Relaxed structures: Fm-3m MgO(100) on P63/mmc MgMoN2(0001)

5 cells of MgO(100) on 6 of MgMoN2(0001), with [011] along [11-20]; the film is strained by +2.1% and −1.8% in the plane and +0.1% along its normal. The learned potential PET-MAD placed the film on the substrate, for up to three pairs of terminations. DFT then relaxed up to 6 Å on each side of the interface, with the rest of the substrate held and the rest of the film rigid, and the same atoms of each slab alone.

The interface (75 Mg, 30 Mo, 60 N and 45 O atoms), relaxed in r2SCAN+rVV10:
210
Lattice="2.9063 0 0 0 15.1015 0 0 0 57.6" pbc="T T F"
Mg 0.004 0.036 6.503
Mg 0.004 5.069 6.503
Mg 0.004 10.103 6.503
N 0.002 1.663 7.743
N 1.456 4.212 7.676
N 0.002 6.696 7.743
N 1.456 9.246 7.676
N 0.002 11.73 7.743
N 1.456 14.28 7.676
Mo 0 3.339 8.917
Mo 0 8.373 8.917
Mo 0 13.406 8.917
Mo 1.454 0.851 8.985
Mo 1.454 5.885 8.985
Mo 1.454 10.919 8.985
N 1.454 4.181 10.224
N 1.454 9.215 10.224
N 1.454 14.249 10.224
N 0.001 1.691 10.265
N 0.001 6.725 10.265
N 0.001 11.759 10.265
Mg 1.454 2.523 11.562
Mg 0.001 5.031 11.558
Mg 1.454 7.557 11.562
Mg 0.001 10.065 11.558
Mg 1.454 12.591 11.562
Mg 0.001 15.099 11.558
N 1.453 0.839 12.902
N 0 3.356 12.902
N 1.453 5.873 12.902
N 0 8.39 12.902
N 1.453 10.907 12.902
N 0 13.424 12.902
Mo 0 1.678 14.194
Mo 1.453 4.195 14.194
Mo 0 6.712 14.194
Mo 1.453 9.229 14.194
Mo 0 11.746 14.194
Mo 1.453 14.263 14.194
N 1.453 0.839 15.487
N 0 3.356 15.487
N 1.453 5.873 15.487
N 0 8.39 15.487
N 1.453 10.907 15.487
N 0 13.424 15.487
Mg 0 0 16.82
Mg 1.453 2.517 16.82
Mg 0 5.034 16.82
Mg 1.453 7.551 16.82
Mg 0 10.068 16.82
Mg 1.453 12.585 16.82
N 0 1.678 18.154
N 1.453 4.195 18.154
N 0 6.712 18.154
N 1.453 9.229 18.154
N 0 11.746 18.154
N 1.453 14.263 18.154
Mo 1.453 0.839 19.447
Mo 0 3.356 19.447
Mo 1.453 5.873 19.447
Mo 0 8.39 19.447
Mo 1.453 10.907 19.447
Mo 0 13.424 19.447
N 0 1.678 20.739
N 1.453 4.195 20.739
N 0 6.712 20.739
N 1.453 9.229 20.739
N 0 11.746 20.739
N 1.453 14.263 20.739
Mg 0 0 22.073
Mg 1.453 2.517 22.073
Mg 0 5.034 22.073
Mg 1.453 7.551 22.073
Mg 0 10.068 22.073
Mg 1.453 12.585 22.073
N 1.453 0.839 23.407
N 0 3.356 23.407
N 1.453 5.873 23.407
N 0 8.39 23.407
N 1.453 10.907 23.407
N 0 13.424 23.407
Mo 0 1.678 24.699
Mo 1.453 4.195 24.699
Mo 0 6.712 24.699
Mo 1.453 9.229 24.699
Mo 0 11.746 24.699
Mo 1.453 14.263 24.699
N 1.453 0.839 25.991
N 0 3.356 25.991
N 1.453 5.873 25.991
N 0 8.39 25.991
N 1.453 10.907 25.991
N 0 13.424 25.991
Mg 2.906 0.013 27.344
Mg 1.453 2.51 27.335
Mg 0 5.037 27.295
Mg 1.453 7.551 27.305
Mg 2.906 10.071 27.327
Mg 1.453 12.589 27.341
N 1.452 4.209 28.588
N 2.906 6.73 28.607
N 2.906 1.664 28.691
N 1.452 9.245 28.671
N 2.905 11.731 28.712
N 1.452 14.277 28.685
Mo 2.905 3.4 29.885
Mo 1.452 5.862 29.887
Mo 2.905 8.366 29.924
Mo 1.452 0.857 30.024
Mo 1.452 10.884 30
Mo 2.906 13.448 29.965
N 1.452 4.268 31.114
N 2.905 6.687 31.143
N 1.452 14.295 31.218
N 2.905 1.765 31.284
N 1.452 9.111 31.278
N 2.905 11.715 31.339
Mg 1.452 2.729 32.302
Mg 1.452 12.7 32.342
Mg 1.452 7.154 32.417
Mg 2.905 9.916 32.525
O 1.451 10.391 33.904
O 1.45 3.549 34.225
O 1.45 6.45 34.168
Mg 2.903 5.143 34.254
O 1.45 13.065 34.311
Mg 2.903 14.55 34.404
O 1.45 0.816 34.528
Mg 2.904 11.559 34.546
Mg 2.903 2.196 34.63
Mg 1.45 6.901 36.155
O 2.903 5.265 36.393
Mg 1.45 9.758 36.406
O 2.903 8.365 36.453
O 2.903 11.407 36.472
O 2.903 14.389 36.537
Mg 1.45 0.787 36.608
O 2.903 2.308 36.587
Mg 1.45 3.853 36.553
Mg 1.45 12.929 36.58
Mg 2.902 8.313 38.535
O 1.449 0.794 38.631
Mg 2.902 2.343 38.64
O 1.449 3.832 38.602
Mg 2.902 5.392 38.554
O 1.449 6.836 38.575
O 1.449 9.868 38.562
Mg 2.902 11.325 38.596
O 1.449 12.88 38.607
Mg 2.902 14.387 38.648
Mg 1.448 0.802 40.696
O 2.902 2.312 40.696
Mg 1.448 3.822 40.696
O 2.902 5.332 40.696
Mg 1.448 6.842 40.696
O 2.902 8.352 40.696
Mg 1.448 9.863 40.696
O 2.902 11.373 40.696
Mg 1.448 12.883 40.696
O 2.902 14.393 40.696
O 1.448 0.802 42.791
Mg 2.902 2.312 42.791
O 1.448 3.822 42.791
Mg 2.902 5.332 42.791
O 1.448 6.842 42.791
Mg 2.902 8.352 42.791
O 1.448 9.863 42.791
Mg 2.902 11.373 42.791
O 1.448 12.883 42.791
Mg 2.902 14.393 42.791
Mg 1.448 0.802 44.886
O 2.902 2.312 44.886
Mg 1.448 3.822 44.886
O 2.902 5.332 44.886
Mg 1.448 6.842 44.886
O 2.902 8.352 44.886
Mg 1.448 9.863 44.886
O 2.902 11.373 44.886
Mg 1.448 12.883 44.886
O 2.902 14.393 44.886
O 1.446 0.801 46.966
Mg 2.9 2.311 46.983
O 1.446 3.821 46.966
Mg 2.9 5.332 46.983
O 1.446 6.842 46.966
Mg 2.9 8.352 46.983
O 1.446 9.862 46.966
Mg 2.9 11.372 46.983
O 1.446 12.882 46.966
Mg 2.9 14.393 46.983
Mg 1.446 0.801 49.075
O 2.898 2.311 49.057
Mg 1.446 3.822 49.075
O 2.898 5.331 49.057
Mg 1.446 6.842 49.075
O 2.898 8.352 49.057
Mg 1.446 9.862 49.075
O 2.898 11.372 49.057
Mg 1.446 12.883 49.075
O 2.898 14.392 49.057
O 1.446 0.801 51.177
Mg 2.899 2.311 51.16
O 1.446 3.821 51.177
Mg 2.899 5.332 51.16
O 1.446 6.842 51.177
Mg 2.899 8.352 51.16
O 1.446 9.862 51.177
Mg 2.899 11.372 51.16
O 1.446 12.882 51.177
Mg 2.899 14.393 51.16

The strained slab of Fm-3m MgO(100) alone (45 Mg and 45 O atoms), relaxed in r2SCAN+rVV10:
90
Lattice="2.9063 0 0 0 15.1015 0 0 0 30.24" pbc="T T F"
O 1.451 0.821 6.707
Mg 2.904 2.331 6.748
O 1.451 3.841 6.707
Mg 2.904 5.351 6.748
O 1.451 6.861 6.707
Mg 2.904 8.371 6.748
O 1.451 9.882 6.707
Mg 2.904 11.392 6.748
O 1.451 12.902 6.707
Mg 2.904 14.412 6.748
Mg 1.451 0.821 8.825
O 2.905 2.331 8.832
Mg 1.451 3.841 8.825
O 2.905 5.351 8.832
Mg 1.451 6.861 8.825
O 2.905 8.371 8.832
Mg 1.451 9.882 8.825
O 2.905 11.392 8.832
Mg 1.451 12.902 8.825
O 2.905 14.412 8.832
O 1.452 0.821 10.927
Mg 2.905 2.331 10.928
O 1.452 3.841 10.927
Mg 2.905 5.351 10.928
O 1.452 6.861 10.927
Mg 2.905 8.371 10.928
O 1.452 9.882 10.927
Mg 2.905 11.392 10.928
O 1.452 12.902 10.927
Mg 2.905 14.412 10.928
Mg 1.452 0.821 13.025
O 2.905 2.331 13.025
Mg 1.452 3.841 13.025
O 2.905 5.351 13.025
Mg 1.452 6.861 13.025
O 2.905 8.371 13.025
Mg 1.452 9.882 13.025
O 2.905 11.392 13.025
Mg 1.452 12.902 13.025
O 2.905 14.412 13.025
O 1.452 0.821 15.12
Mg 2.905 2.331 15.12
O 1.452 3.841 15.12
Mg 2.905 5.351 15.12
O 1.452 6.861 15.12
Mg 2.905 8.371 15.12
O 1.452 9.882 15.12
Mg 2.905 11.392 15.12
O 1.452 12.902 15.12
Mg 2.905 14.412 15.12
Mg 1.452 0.821 17.215
O 2.905 2.331 17.215
Mg 1.452 3.841 17.215
O 2.905 5.351 17.215
Mg 1.452 6.861 17.215
O 2.905 8.371 17.215
Mg 1.452 9.882 17.215
O 2.905 11.392 17.215
Mg 1.452 12.902 17.215
O 2.905 14.412 17.215
O 1.45 0.82 19.295
Mg 2.903 2.33 19.312
O 1.45 3.84 19.295
Mg 2.903 5.351 19.312
O 1.45 6.861 19.295
Mg 2.903 8.371 19.312
O 1.45 9.881 19.295
Mg 2.903 11.391 19.312
O 1.45 12.901 19.295
Mg 2.903 14.412 19.312
Mg 1.449 0.82 21.404
O 2.902 2.33 21.386
Mg 1.449 3.841 21.404
O 2.902 5.351 21.386
Mg 1.449 6.861 21.404
O 2.902 8.371 21.386
Mg 1.449 9.881 21.404
O 2.902 11.391 21.386
Mg 1.449 12.902 21.404
O 2.902 14.411 21.386
O 1.449 0.82 23.506
Mg 2.902 2.33 23.49
O 1.449 3.841 23.506
Mg 2.902 5.351 23.49
O 1.449 6.861 23.506
Mg 2.902 8.371 23.49
O 1.449 9.881 23.506
Mg 2.902 11.391 23.49
O 1.449 12.901 23.506
Mg 2.902 14.412 23.49
